Relaxed point defects in Bi2Sn5O13 (P-1)

Each is one defect in a periodic cell, named by the atoms that it adds and removes. Nearby atoms may have rearranged, and its site needn't be the most stable one. Unless it was free, the lattice is the bulk crystal's, which may come from another functional.

Bi in place of one O atom (Bi13O77Sn30, charge -3), loosely relaxed in r2SCAN+rVV10:
120
Lattice="5.7577 7.6705 0.0205 -8.8299 3.9618 0.0005 -2.0185 -0.4798 18.4029" pbc="T T T"
O -1.688 1.423 0.075
O -3.759 9.378 0.089
O 2.544 6.808 0.767
O -5.307 6.979 0.777
Sn 3.342 4.982 1.094
Sn 2.259 8.766 1.188
Sn -4.727 5.053 1.304
Sn -0.388 2.008 1.605
Sn -1.479 5.909 1.637
Sn -2.393 9.8 1.615
O -4.32 2.871 1.796
O -8.34 4.146 1.91
O -0.596 3.997 2.025
O -1.538 7.981 1.958
O -2.067 1.45 2.681
O -4.143 9.38 2.662
O 2.204 4.819 2.788
O -3.275 5.709 2.801
O -5.706 5.057 2.985
O 1.345 8.246 3.032
O 0.641 2.28 3.432
O -1.28 10.102 3.379
O -0.473 6.134 3.495
Sn 0.442 4.29 3.746
Sn -7.419 4.388 3.797
Sn -0.599 8.16 3.773
Bi -3.577 2.483 3.967
Bi 3.268 6.388 4.126
Bi -4.534 6.575 4.284
O -1.141 3.732 4.99
O -9.022 3.813 4.951
O -2.267 7.742 4.953
O 1.513 5.185 5.217
O -6.448 5.289 5.334
O 0.361 9.127 5.267
O -2.742 1.171 5.749
O -3.769 5.212 5.81
O -4.761 9.107 5.834
Bi -0.644 1.432 6.342
Bi -1.577 5.306 6.329
Bi -2.6 9.261 6.421
Sn 2.345 4.803 7.011
Sn -5.496 4.879 7.023
Sn 1.302 8.673 6.989
O -4.726 3.013 7.385
O 1.978 6.785 7.46
O -5.805 6.887 7.465
O 0.496 4.302 7.57
O -0.534 8.182 7.62
O -7.282 4.283 7.654
O -0.985 -0.134 7.901
O -1.997 3.771 7.854
O -3.062 7.671 7.916
O -3.352 1.312 8.748
O -4.372 5.197 8.775
O -5.426 9.059 8.819
Sn -3.607 3.331 9.069
Sn 3.151 7.114 9.121
Sn -4.661 7.193 9.152
Sn -8.287 4.048 9.325
Sn -0.461 3.958 9.266
Sn -1.531 7.821 9.3
O 0.34 2.108 9.6
O -0.772 5.952 9.637
O -1.807 9.839 9.689
O -2.059 3.447 10.444
O -3.131 7.396 10.542
O -4.151 11.322 10.536
O -4.596 3.041 10.752
O 2.183 6.778 10.822
O -5.634 6.849 10.867
O -0.353 8.139 10.946
O 0.631 4.281 10.999
O -7.138 4.363 11.052
Sn -6.387 2.468 11.364
Sn 0.347 6.282 11.396
Sn -7.491 6.372 11.417
Bi -2.476 1.846 11.899
Bi -4.503 9.644 12.03
Bi -3.568 5.847 12.156
O -0.389 1.99 12.552
O -2.341 9.874 12.639
O -1.377 6.018 12.656
O -5.421 1.944 13.053
O 1.186 5.925 13.2
O -2.827 3.416 13.265
O -6.84 6.289 13.313
O -4.044 7.554 13.403
O 3.887 7.199 13.484
Bi -8.327 4.795 14.288
Bi -0.544 4.806 14.27
Bi -1.512 8.727 14.292
Sn -4.401 3.001 14.496
O -4.495 5.1 14.515
Sn 2.3 6.771 14.699
Sn -5.541 6.89 14.718
O -3.814 1.067 15.073
O -5.916 8.831 15.166
O -6.304 2.787 15.285
O -1.846 5.931 15.602
O 0.568 6.296 15.638
O -0.786 1.779 15.74
O -2.945 9.702 15.715
O -7.04 6.019 15.85
O -3.037 3.286 16.032
O 3.428 7.078 16.441
O -4.348 7.222 16.363
Sn -3.502 5.388 16.588
Sn -2.59 1.404 16.746
Sn -4.649 9.184 16.809
Sn -7.358 2.461 17.273
Sn -0.498 6.162 17.346
Sn -8.374 6.189 17.391
O 0.325 4.254 17.614
O -0.716 8.165 17.756
O -8.133 4.284 18.038
Bi -4.813 3.593 18.133
O -2.242 5.709 18.233
O -1.405 2.065 18.286
O -3.29 9.423 18.312

Bi in place of one O atom (Bi13O77Sn30, charge +2, atomic moments summing to 0.8 μB), loosely relaxed in r2SCAN+rVV10:
120
Lattice="5.7577 7.6705 0.0205 -8.8299 3.9618 0.0005 -2.0185 -0.4798 18.4029" pbc="T T T"
O -3.817 9.379 0.042
O -1.766 1.603 0.093
O -2.792 5.436 0.073
O -5.261 6.914 0.675
O -4.299 3.027 0.755
O 2.506 6.82 0.768
Sn 3.31 4.93 1.02
Sn -4.531 5.029 1.042
Sn 2.27 8.822 1.084
Sn -0.449 2.032 1.63
Sn -1.485 5.892 1.584
Sn -2.485 9.775 1.554
O -1.732 7.889 1.905
O -0.663 4.036 1.951
O -8.567 4.107 1.966
O -4.15 9.199 2.612
O -2.184 1.61 2.658
O 2.244 4.727 2.739
O -5.676 4.951 2.714
O -3.188 5.404 2.654
O 1.17 8.631 2.813
O -1.259 10.083 3.174
O -0.311 6.229 3.27
O 0.641 2.311 3.443
Sn 0.472 4.408 3.627
Sn -0.649 8.19 3.644
Sn -7.392 4.341 3.658
Bi 3.376 6.274 4.016
Bi -3.634 2.498 4.052
Bi -4.525 6.385 4.079
O -2.194 7.582 4.907
O -3.094 11.252 4.931
O -0.98 3.921 5.054
O -6.247 5.103 5.177
O 1.567 5.271 5.182
O 0.193 9.13 5.249
O -2.993 1.111 5.581
O -4.679 9.057 5.735
O -3.727 5.161 5.766
Bi 0.586 2.614 6.146
Bi -1.685 5.486 6.444
Bi -2.433 9.099 6.383
Bi -1.119 0.403 6.668
Sn -5.433 4.806 7.008
Sn 2.5 4.89 6.963
Sn 1.218 8.642 6.965
O -4.726 2.945 7.427
O -5.778 6.87 7.381
O 1.995 6.788 7.515
O -7.341 4.379 7.571
O -0.551 8.077 7.636
O 0.644 4.27 7.674
O -1.955 3.874 7.94
O -3 7.513 7.909
O -3.143 1.287 8.603
O -5.286 9.097 8.745
O -4.435 5.122 8.795
Sn -3.564 3.277 9.113
Sn -4.651 7.15 9.129
Sn 3.022 7.061 9.299
Sn -8.233 4.048 9.364
Sn -0.456 3.971 9.384
Sn -1.516 7.81 9.386
O 0.364 2.123 9.658
O -0.671 5.977 9.675
O -1.702 9.835 9.663
O -2.076 3.476 10.545
O -3.134 7.342 10.543
O -4.16 11.243 10.476
O -4.547 2.83 10.778
O -5.624 6.898 10.838
O -7.109 4.351 11.034
O 2.125 6.826 10.987
O 0.66 4.279 11.084
O -0.431 8.122 11.111
Sn -6.396 2.472 11.441
Sn 0.294 6.261 11.534
Sn -7.436 6.367 11.479
Bi -2.521 1.955 12.099
Bi -3.59 5.836 12.113
Bi -4.516 9.644 12.162
O -0.339 2.092 12.686
O -1.429 5.957 12.722
O -2.386 9.866 12.697
O -5.58 2.145 13.246
O -6.578 5.952 13.246
O 1.144 5.892 13.312
O -2.928 3.497 13.507
O -3.989 7.409 13.499
O 3.877 7.228 13.554
Bi -8.399 4.822 14.319
Bi -1.561 8.636 14.333
Bi -0.604 4.746 14.367
Sn -4.488 2.961 14.75
Sn 2.266 6.749 14.768
Sn -5.547 6.828 14.758
O -3.746 1.071 15.087
O -4.77 4.95 15.094
O -5.817 8.819 15.099
O -6.233 2.44 15.695
O -7.308 6.339 15.673
O 0.518 6.264 15.729
O -0.924 1.818 15.787
O -1.945 5.744 15.794
O -2.935 9.576 15.775
O -3.395 3.237 16.501
O 3.373 7.028 16.511
O -4.451 7.108 16.509
Sn -2.636 1.357 16.828
Sn -3.655 5.245 16.814
Sn -4.667 9.123 16.788
Sn -7.371 2.298 17.354
Sn -0.605 6.101 17.388
Sn -8.419 6.17 17.353
O 0.148 4.204 17.715
O -7.637 4.284 17.697
O -0.863 8.085 17.761
O -3.357 9.552 18.327
O -1.305 1.771 18.374
O -2.338 5.653 18.354

Bi in place of one O atom (Bi13O77Sn30, charge +4, atomic moments summing to 0.7 μB), loosely relaxed in r2SCAN+rVV10:
120
Lattice="5.7577 7.6705 0.0205 -8.8299 3.9618 0.0005 -2.0185 -0.4798 18.4029" pbc="T T T"
O -3.812 9.352 0.049
O -1.765 1.494 0.069
O -2.77 5.451 0.08
O -5.276 6.854 0.657
O -4.256 3.009 0.755
Sn 3.294 4.856 0.927
O 2.437 6.758 0.873
Sn -4.494 5.004 1.033
Sn 2.257 8.799 1.086
Sn -0.42 1.928 1.548
Sn -1.414 5.858 1.565
Sn -2.543 9.736 1.603
O -8.398 4.074 1.906
O -0.872 3.911 1.984
O -1.761 7.847 1.964
O 2.005 4.53 2.536
O -4.362 9.296 2.601
O -2.103 1.447 2.669
O -3.11 5.435 2.669
O -5.515 4.906 2.806
O 1.197 8.693 2.846
O -0.128 6.168 3.246
O 0.573 2.194 3.372
O -1.498 9.993 3.399
Sn -7.249 4.381 3.649
Bi 2.679 6.235 3.603
Sn -0.586 8.161 3.618
Sn 0.285 4.154 3.654
Bi -3.236 2.73 3.98
Bi -4.336 6.555 4.024
O -1.271 3.783 4.93
O -2.169 7.47 4.893
O 1.537 4.866 5.107
O -6.389 5.37 5.276
O 0.059 8.961 5.374
O -2.915 1.277 5.567
O -4.796 9.56 5.622
O -3.694 5.198 5.658
Bi 4.647 7.668 5.781
Bi -1.616 5.359 6.386
Bi -2.038 8.992 6.407
Sn -5.292 4.843 6.893
Sn 2.498 4.999 6.892
Bi 0.739 2.327 6.952
Sn 1.312 8.726 6.967
O -4.662 3.015 7.349
O -5.932 6.923 7.312
O 2.112 6.906 7.339
O -7.143 4.392 7.65
O 0.658 4.432 7.675
O -0.484 8.143 7.713
O -0.946 -0.062 7.881
O -1.946 3.838 7.929
O -2.944 7.544 7.878
O -3.399 1.322 8.749
O -4.351 5.232 8.666
O -5.281 9.118 8.654
Sn -3.597 3.331 9.135
Sn -4.618 7.228 9.099
O 0.403 2.185 9.211
Sn 3.155 7.162 9.164
Sn -8.27 4.032 9.321
Sn -0.495 4.051 9.395
Sn -1.504 7.849 9.44
O -0.683 6.021 9.714
O -1.711 9.877 9.652
O -2.066 3.438 10.523
O -9.897 3.67 10.49
O -3.139 7.409 10.542
O -4.609 3.103 10.818
O 2.203 6.718 10.828
O -5.623 6.904 10.763
O 0.649 4.247 11.048
O -7.183 4.442 10.972
O -0.343 8.197 11.09
Sn -6.409 2.55 11.451
Sn 0.379 6.313 11.507
Sn -7.392 6.404 11.486
Bi -2.51 1.954 12.13
Bi -3.534 5.851 12.123
Bi -4.529 9.714 12.092
O -0.328 2.08 12.613
O -1.364 5.995 12.687
O -2.377 9.922 12.67
O -5.579 2.175 13.237
O -6.553 5.957 13.228
O 1.228 5.871 13.256
O -2.889 3.509 13.525
O 3.877 7.266 13.518
O -3.969 7.41 13.498
Bi -0.593 4.748 14.324
Bi -8.394 4.791 14.273
Bi -1.57 8.655 14.308
Sn -4.49 2.958 14.745
Sn 2.293 6.731 14.756
Sn -5.525 6.825 14.751
O -3.73 1.063 15.042
O -4.749 4.945 15.07
O -5.815 8.804 15.119
O -0.916 1.783 15.741
O -6.229 2.41 15.703
O -7.276 6.267 15.653
O 0.514 6.286 15.68
O -1.935 5.711 15.778
O -2.936 9.578 15.784
O -3.422 3.212 16.511
O 3.383 7.013 16.507
O -4.436 7.091 16.51
Sn -2.642 1.345 16.781
Sn -3.65 5.227 16.797
Sn -4.651 9.105 16.802
Sn -8.411 6.112 17.3
Sn -0.592 6.076 17.348
Sn -7.379 2.258 17.36
O 0.197 4.183 17.615
O -7.654 4.235 17.729
O -0.854 8.043 17.773
O -1.32 1.812 18.319
O -2.297 5.583 18.339
O -3.344 9.458 18.376

Bi in place of one O atom (Bi13O77Sn30, charge -2, atomic moments summing to 0.9 μB), loosely relaxed in r2SCAN+rVV10:
120
Lattice="5.7577 7.6705 0.0205 -8.8299 3.9618 0.0005 -2.0185 -0.4798 18.4029" pbc="T T T"
O -1.685 1.41 0.072
O -3.756 9.385 0.081
O 2.52 6.814 0.747
O -5.294 6.973 0.745
Sn 3.338 4.983 1.079
Sn 2.266 8.762 1.201
Sn -4.715 5.051 1.298
Sn -0.384 2.003 1.6
Sn -2.391 9.798 1.607
Sn -1.457 5.91 1.656
O -4.318 2.867 1.769
O -8.326 4.145 1.898
O -1.544 7.964 1.944
O -0.602 4.013 2.012
O -4.142 9.376 2.642
O -2.055 1.45 2.679
O 2.21 4.824 2.772
O -3.242 5.718 2.763
O -5.676 5.049 2.985
O 1.353 8.245 3.033
O 0.668 2.292 3.386
O -1.271 10.098 3.351
O -0.447 6.141 3.469
Sn 0.456 4.292 3.737
Sn -7.403 4.392 3.783
Sn -0.592 8.166 3.765
Bi -3.563 2.479 3.981
Bi 3.286 6.378 4.128
Bi -4.5 6.577 4.283
O -9.006 3.821 4.936
O -2.254 7.74 4.943
O -1.125 3.734 4.974
O 1.521 5.19 5.207
O -6.445 5.308 5.32
O 0.367 9.137 5.259
O -2.741 1.176 5.74
O -3.763 5.206 5.802
O -4.754 9.093 5.825
Bi -0.626 1.419 6.349
Bi -1.562 5.29 6.336
Bi -2.587 9.251 6.425
Sn 2.345 4.805 7.008
Sn -5.5 4.882 7.016
Sn 1.301 8.677 6.987
O -4.733 3.015 7.385
O 1.977 6.787 7.455
O -5.803 6.89 7.458
O -7.297 4.295 7.638
O 0.491 4.307 7.566
O -0.537 8.185 7.614
O -0.991 -0.137 7.9
O -1.999 3.77 7.857
O -3.057 7.673 7.919
O -3.36 1.312 8.751
O -4.384 5.197 8.774
O -5.433 9.061 8.819
Sn -3.614 3.333 9.072
Sn 3.143 7.115 9.122
Sn -4.661 7.196 9.147
Sn -8.29 4.049 9.32
Sn -0.464 3.962 9.269
Sn -1.525 7.826 9.305
O 0.336 2.111 9.599
O -0.764 5.959 9.642
O -1.801 9.843 9.685
O -2.065 3.458 10.448
O -3.129 7.39 10.542
O -4.155 11.32 10.534
O -4.594 3.035 10.765
O 2.182 6.777 10.834
O -5.629 6.854 10.867
O 0.629 4.284 11.003
O -7.143 4.369 11.045
O -0.359 8.145 10.969
Sn -6.394 2.48 11.367
Sn 0.343 6.282 11.406
Sn -7.488 6.377 11.409
Bi -2.483 1.859 11.903
Bi -4.522 9.665 12.025
Bi -3.579 5.856 12.14
O -0.389 2 12.557
O -2.354 9.884 12.643
O -1.389 6.026 12.672
O -5.465 1.991 13.088
O 1.167 5.922 13.218
O -2.835 3.41 13.288
O -6.83 6.27 13.303
O -4.039 7.544 13.412
O 3.87 7.208 13.487
Bi -8.341 4.804 14.27
Bi -0.565 4.812 14.284
Bi -1.532 8.71 14.277
Sn -4.403 2.992 14.526
O -4.511 5.085 14.561
Sn 2.286 6.767 14.708
Sn -5.545 6.893 14.71
O -3.82 1.059 15.083
O -5.915 8.833 15.167
O -6.293 2.718 15.372
O -0.788 1.786 15.736
O -1.863 5.923 15.662
O 0.551 6.299 15.664
O -2.935 9.684 15.728
O -7.046 6.033 15.84
O -3.04 3.274 16.06
O 3.438 7.073 16.436
O -4.362 7.222 16.368
Sn -3.551 5.382 16.593
Sn -2.583 1.389 16.743
Sn -4.646 9.182 16.805
Sn -7.353 2.45 17.26
Sn -8.372 6.192 17.376
Sn -0.54 6.171 17.358
O 0.28 4.258 17.63
O -0.734 8.201 17.764
O -8.078 4.266 17.989
Bi -4.774 3.551 18.168
O -1.387 2.026 18.289
O -2.297 5.742 18.281
O -3.277 9.431 18.31

Bi in place of one Sn atom (Bi13O78Sn29, charge -1), loosely relaxed in r2SCAN+rVV10:
120
Lattice="5.7577 7.6705 0.0205 -8.8299 3.9618 0.0005 -2.0185 -0.4798 18.4029" pbc="T T T"
O -1.676 1.477 0.068
O -2.798 5.505 0.125
O -3.79 9.444 0.082
O -4.105 2.995 0.458
O -5.35 7.069 0.623
O 2.449 6.861 0.683
Sn 3.276 5.043 1.03
Sn 2.283 8.837 1.012
Bi -4.684 4.985 1.167
Sn -0.376 2.001 1.603
Sn -1.464 5.895 1.621
Sn -2.449 9.813 1.626
O -0.67 4.011 1.946
O -8.258 4.163 1.931
O -1.694 7.928 1.921
O -2.121 1.507 2.603
O -4.21 9.436 2.609
O 2.201 4.873 2.746
O 1.105 8.816 2.675
O -3.084 5.455 2.779
O 0.853 2.341 3.248
O -0.259 6.22 3.289
O -5.362 4.456 3.375
O -1.486 10.023 3.466
Sn 0.47 4.312 3.67
Sn -0.601 8.189 3.674
Sn -7.334 4.395 3.828
Bi -3.485 2.512 4.084
Bi 3.311 6.324 4.15
Bi -4.446 6.352 4.235
O -1.074 3.767 4.932
O -9.001 3.922 4.923
O -2.147 7.588 4.949
O 1.513 5.163 5.202
O 0.524 9 5.161
O -6.523 5.478 5.388
O -2.688 1.295 5.783
O -4.734 9.018 5.765
O -3.74 5.161 5.86
Bi -0.516 1.437 6.411
Bi -1.476 5.263 6.392
Bi -2.545 9.134 6.367
Sn 2.357 4.787 6.997
Sn -5.505 4.895 7.036
Sn 1.34 8.673 6.984
O -4.753 3.005 7.39
O 2.032 6.787 7.416
O -5.779 6.895 7.491
O -7.314 4.308 7.626
O 0.501 4.297 7.593
O -0.51 8.168 7.58
O -0.975 -0.117 7.925
O -1.977 3.747 7.909
O -3.005 7.653 7.923
O -3.379 1.3 8.772
O -4.398 5.179 8.808
O -5.396 9.07 8.794
Sn -3.618 3.317 9.095
Sn 3.159 7.113 9.124
Sn -4.623 7.21 9.147
Sn -0.445 3.942 9.324
Sn -8.271 4.022 9.335
Sn -1.455 7.829 9.315
O -0.692 5.962 9.646
O 0.335 2.087 9.652
O -1.737 9.831 9.685
O -2.076 3.503 10.512
O -3.075 7.369 10.528
O -4.137 11.28 10.554
O -4.56 2.985 10.825
O 2.216 6.775 10.851
O -5.578 6.879 10.87
O -7.121 4.347 11.02
O 0.688 4.261 11.018
O -0.331 8.137 11.021
Sn -6.397 2.473 11.427
Sn -7.422 6.349 11.442
Sn 0.375 6.26 11.443
Bi -2.529 1.987 12.049
Bi -3.549 5.839 12.042
Bi -4.579 9.75 12.063
O -0.33 2.126 12.667
O -1.362 5.977 12.655
O -2.377 9.864 12.67
O -5.511 2.053 13.182
O -6.555 5.93 13.216
O 1.236 5.855 13.219
O -2.931 3.51 13.498
O -3.929 7.334 13.513
O 3.842 7.302 13.494
Bi -0.604 4.742 14.298
Bi -8.389 4.874 14.323
Bi -1.61 8.588 14.261
Sn -4.509 2.952 14.715
Sn 2.272 6.749 14.727
Sn -5.523 6.838 14.726
O -3.748 1.069 15.075
O -4.849 4.929 15.131
O -5.779 8.838 15.08
O -6.287 2.431 15.554
O 0.462 6.315 15.604
O -7.365 6.506 15.558
O -0.957 1.92 15.717
O -2.003 5.675 15.749
O -2.967 9.503 15.738
O -3.476 3.211 16.51
O 3.408 7.036 16.456
O -4.486 7.101 16.514
Sn -2.619 1.368 16.792
Sn -3.709 5.223 16.844
Sn -4.665 9.123 16.817
Sn -7.373 2.332 17.245
O -7.678 4.338 17.346
Sn -0.657 6.121 17.299
Sn -8.409 6.254 17.289
O 0.171 4.297 17.607
O -0.875 8.085 17.626
O -1.293 1.837 18.309
O -2.345 5.652 18.341
O -3.317 9.576 18.34

Sn in place of one O atom (Bi12O77Sn31, charge +2), loosely relaxed in r2SCAN+rVV10:
120
Lattice="5.7577 7.6705 0.0205 -8.8299 3.9618 0.0005 -2.0185 -0.4798 18.4029" pbc="T T T"
O -1.763 1.611 0.091
O -2.8 5.449 0.075
O -3.815 9.368 0.052
O -4.286 3.033 0.741
O -5.274 6.911 0.691
O 2.506 6.824 0.761
Sn 3.305 4.932 1.03
Sn -4.542 5.025 1.053
Sn 2.27 8.826 1.079
Sn -0.444 2.035 1.627
Sn -1.492 5.898 1.586
Sn -2.488 9.765 1.574
O -1.707 7.901 1.911
O -0.68 4.037 1.962
O -8.565 4.099 1.965
O -4.16 9.208 2.62
O -2.164 1.559 2.656
O 2.24 4.719 2.742
O -5.702 4.909 2.729
O -3.209 5.421 2.655
O 1.162 8.678 2.794
O -0.312 6.234 3.256
O -1.353 10.06 3.285
O 0.632 2.315 3.432
Sn 0.474 4.42 3.637
Sn -7.456 4.334 3.688
Sn -0.627 8.187 3.664
Bi 3.368 6.32 4.018
Bi -3.546 2.434 4.117
Bi -4.587 6.356 4.072
O -9.017 3.69 4.946
O -2.171 7.584 4.927
O -1.027 3.934 5.028
O -6.298 5.045 5.2
O 1.527 5.37 5.17
O 0.341 9.077 5.225
O -2.854 1.033 5.675
O -4.712 9.082 5.732
O -3.756 5.168 5.761
Bi 0.535 2.628 6.112
Bi -1.708 5.499 6.435
Bi -2.496 9.094 6.388
Sn -1.088 0.452 6.696
Sn 2.45 4.863 6.93
Sn -5.45 4.795 7.014
Sn 1.242 8.621 6.993
O -4.706 2.948 7.399
O -5.798 6.846 7.38
O 1.96 6.76 7.509
O -7.339 4.299 7.601
O -0.569 8.111 7.617
O 0.607 4.261 7.668
O -1.983 3.88 7.948
O -3.009 7.52 7.899
O -3.256 1.281 8.676
O -5.302 9.068 8.703
O -4.457 5.119 8.805
Sn -3.584 3.279 9.121
Sn -4.665 7.15 9.117
Sn 3.069 7.054 9.216
Sn -0.472 3.961 9.376
Sn -8.157 4.059 9.388
Sn -1.502 7.809 9.371
O 0.37 2.106 9.648
O -0.669 5.973 9.669
O -1.694 9.837 9.678
O -4.106 11.244 10.363
O -2.076 3.462 10.544
O -3.128 7.352 10.523
O -4.546 2.893 10.819
O -5.619 6.906 10.843
O 2.194 6.773 10.929
O 0.652 4.27 11.071
O -7.088 4.353 11.076
O -0.377 8.124 11.071
Sn -6.381 2.456 11.461
Sn 0.344 6.265 11.499
Sn -7.432 6.377 11.485
Bi -2.529 1.961 12.096
Bi -3.568 5.852 12.102
Bi -4.497 9.634 12.124
O -0.339 2.084 12.677
O -1.402 5.985 12.702
O -2.366 9.849 12.692
O -5.56 2.105 13.256
O 1.173 5.895 13.288
O -6.584 5.973 13.256
O -2.926 3.504 13.502
O 3.895 7.202 13.535
O -3.999 7.437 13.481
Bi -8.39 4.83 14.321
Bi -0.592 4.765 14.346
Bi -1.557 8.631 14.349
Sn -4.482 2.962 14.749
Sn 2.282 6.748 14.758
Sn -5.54 6.836 14.761
O -3.724 1.074 15.078
O -4.759 4.957 15.087
O -5.822 8.819 15.117
O -6.234 2.449 15.692
O -7.296 6.334 15.682
O 0.516 6.28 15.708
O -0.917 1.822 15.786
O -1.941 5.74 15.789
O -2.937 9.58 15.786
O -3.396 3.237 16.501
O 3.376 7.029 16.511
O -4.436 7.112 16.505
Sn -2.63 1.359 16.826
Sn -3.653 5.245 16.817
Sn -4.667 9.126 16.804
Sn -7.371 2.303 17.358
Sn -0.601 6.101 17.38
Sn -8.413 6.174 17.356
O 0.16 4.209 17.709
O -7.64 4.287 17.702
O -0.858 8.088 17.75
O -3.355 9.558 18.346
O -1.303 1.776 18.371
O -2.335 5.65 18.353

Sn in place of one O atom (Bi12O77Sn31, charge +4), loosely relaxed in r2SCAN+rVV10:
120
Lattice="5.7577 7.6705 0.0205 -8.8299 3.9618 0.0005 -2.0185 -0.4798 18.4029" pbc="T T T"
O -1.783 1.531 0.059
O -2.772 5.46 0.063
O -3.832 9.349 0.067
O -5.279 6.872 0.629
O -4.277 3.012 0.715
O 2.432 6.773 0.808
Sn 3.252 4.872 0.922
Sn -4.502 5.008 0.974
Sn 2.234 8.797 1.039
Sn -0.479 1.961 1.564
Sn -1.464 5.873 1.581
Sn -2.565 9.722 1.62
O -0.891 3.937 2.03
O -8.521 4.054 1.959
O -1.758 7.875 2.018
O 2.008 4.539 2.547
O -2.183 1.44 2.635
O -3.207 5.447 2.632
O -4.357 9.23 2.611
O -5.655 4.901 2.665
O 1.113 8.751 2.79
O -0.182 6.179 3.266
O 0.503 2.204 3.413
O -1.568 10.017 3.517
Sn -7.35 4.381 3.608
Sn 0.291 4.209 3.671
Bi 2.825 6.147 3.734
Sn -0.6 8.152 3.678
Bi -3.446 2.475 4.042
Bi -4.622 6.403 3.971
O 1.67 4.726 5.095
O -6.332 5.186 5.135
O -1.99 7.505 5.09
O -1.092 3.936 5.172
O 0.33 9.038 5.295
O -2.688 1.141 5.641
O -3.787 5.196 5.621
O -4.785 9.585 5.676
Sn 4.806 7.533 5.819
Bi -1.928 5.658 6.546
Bi -1.893 9.145 6.499
Bi -0.161 2.645 6.721
Sn -5.424 4.867 6.928
Sn 2.529 4.87 6.936
Sn 1.441 8.678 6.99
O -4.619 3.01 7.322
O -5.655 6.91 7.284
O 2.068 6.796 7.394
O -7.215 4.327 7.572
O 0.68 4.343 7.699
O -0.396 8.15 7.686
O -0.992 -0.006 7.837
O -1.768 3.576 7.892
O -2.855 7.655 7.855
O -4.024 5.23 8.493
O -5.26 9.079 8.7
O -3.36 1.287 8.776
Sn -3.569 3.294 9.111
Sn -4.552 7.192 9.059
Sn 3.186 7.104 9.159
Sn -8.252 4.073 9.262
Sn -1.442 7.87 9.447
O 0.373 2.17 9.496
Sn -0.425 4.047 9.49
O -1.677 9.878 9.598
O -0.617 6.032 9.675
O -2.09 3.56 10.527
O -3.092 7.381 10.505
O -4.092 11.274 10.474
O -5.566 6.734 10.686
O -4.608 3.12 10.776
O 2.238 6.761 10.853
O -7.184 4.383 10.974
O 0.743 4.296 11.103
O -0.306 8.21 11.09
Sn -6.401 2.559 11.436
Sn -7.385 6.362 11.412
Sn 0.415 6.337 11.521
Bi -2.487 1.975 12.112
Bi -3.532 5.839 12.098
Bi -4.53 9.742 12.093
O -0.325 2.115 12.608
O -1.342 6.004 12.668
O -2.374 9.911 12.664
O -5.567 2.17 13.219
O -6.559 5.979 13.192
O 1.236 5.913 13.279
O -2.895 3.5 13.522
O 3.874 7.314 13.508
O -3.964 7.399 13.482
Bi -8.382 4.833 14.249
Bi -0.564 4.77 14.314
Bi -1.578 8.655 14.293
Sn -4.499 2.965 14.739
Sn -5.527 6.839 14.726
Sn 2.303 6.757 14.769
O -3.746 1.074 15.068
O -4.772 4.951 15.07
O -5.803 8.825 15.107
O -7.298 6.323 15.626
O -0.924 1.792 15.75
O -6.252 2.426 15.68
O 0.52 6.283 15.693
O -1.943 5.719 15.769
O -2.958 9.557 15.79
O -3.427 3.228 16.508
O 3.379 7.024 16.527
O -4.459 7.098 16.508
Sn -2.642 1.362 16.79
Sn -3.656 5.241 16.785
Sn -4.674 9.108 16.814
Sn -7.407 2.264 17.335
Sn -8.424 6.128 17.288
Sn -0.62 6.08 17.337
O 0.15 4.182 17.617
O -7.66 4.249 17.678
O -0.894 8.051 17.746
O -1.325 1.793 18.354
O -2.327 5.61 18.356
O -3.37 9.491 18.401
